Relaxed structures from a DFT study of C2H2 adsorbed on Ni(111)

They can include metastable forms and reference structures, such as a clean host or a free molecule. Learned potentials proposed many of the starting structures, and made any amorphous part.

A slab (C2H2Ni64, net moment 38.5 μB), relaxed in rev-vdW-DF2 with the first 32 atoms held:
68
Lattice="9.8909 0 0 -4.9455 8.5658 0 0 0 22.5" pbc="T T F"
Ni 0 0 6
Ni 2.473 0 6
Ni 4.946 0 6
Ni 7.418 0 6
Ni -1.236 2.141 6
Ni 1.236 2.141 6
Ni 3.709 2.141 6
Ni 6.182 2.141 6
Ni -2.473 4.283 6
Ni 0 4.283 6
Ni 2.473 4.283 6
Ni 4.946 4.283 6
Ni -3.709 6.424 6
Ni -1.236 6.424 6
Ni 1.236 6.424 6
Ni 3.709 6.424 6
Ni 0 1.428 8.019
Ni 2.473 1.428 8.019
Ni 4.946 1.428 8.019
Ni 7.418 1.428 8.019
Ni -1.236 3.569 8.019
Ni 1.236 3.569 8.019
Ni 3.709 3.569 8.019
Ni 6.182 3.569 8.019
Ni -2.473 5.71 8.019
Ni 0 5.71 8.019
Ni 2.473 5.71 8.019
Ni 4.946 5.71 8.019
Ni -3.709 7.852 8.019
Ni -1.236 7.852 8.019
Ni 1.236 7.852 8.019
Ni 3.709 7.852 8.019
Ni 1.241 0.716 10.04
Ni 3.716 0.715 10.041
Ni 6.188 0.711 10.027
Ni 8.659 0.712 10.028
Ni 0.007 2.848 10.04
Ni 2.478 2.846 10.031
Ni 4.948 2.846 10.039
Ni 7.423 2.858 10.023
Ni -1.231 4.999 10.024
Ni 1.248 4.984 10.038
Ni 3.707 4.982 10.037
Ni 6.185 4.999 10.025
Ni 0.006 7.133 10.028
Ni 2.478 7.13 10.029
Ni 4.95 7.134 10.028
Ni -2.468 7.154 10.039
Ni 6.221 2.135 12.025
Ni 8.629 2.139 12.025
Ni -2.467 4.29 12.024
Ni -0.027 4.3 12.017
Ni 4.985 4.298 12.018
Ni -3.7 6.431 12.022
Ni -1.232 6.431 12.022
Ni 1.248 6.409 12.026
Ni 3.713 6.408 12.025
Ni 0.044 8.538 12.022
Ni 2.481 8.549 12.029
Ni 4.918 8.539 12.022
Ni 2.48 0.009 12.09
Ni 1.143 2.137 12.101
Ni 3.816 2.137 12.102
Ni 2.481 4.256 12.093
C 2.48 1.433 13.425
C 2.478 2.833 13.429
H 2.477 0.844 14.355
H 2.476 3.418 14.362
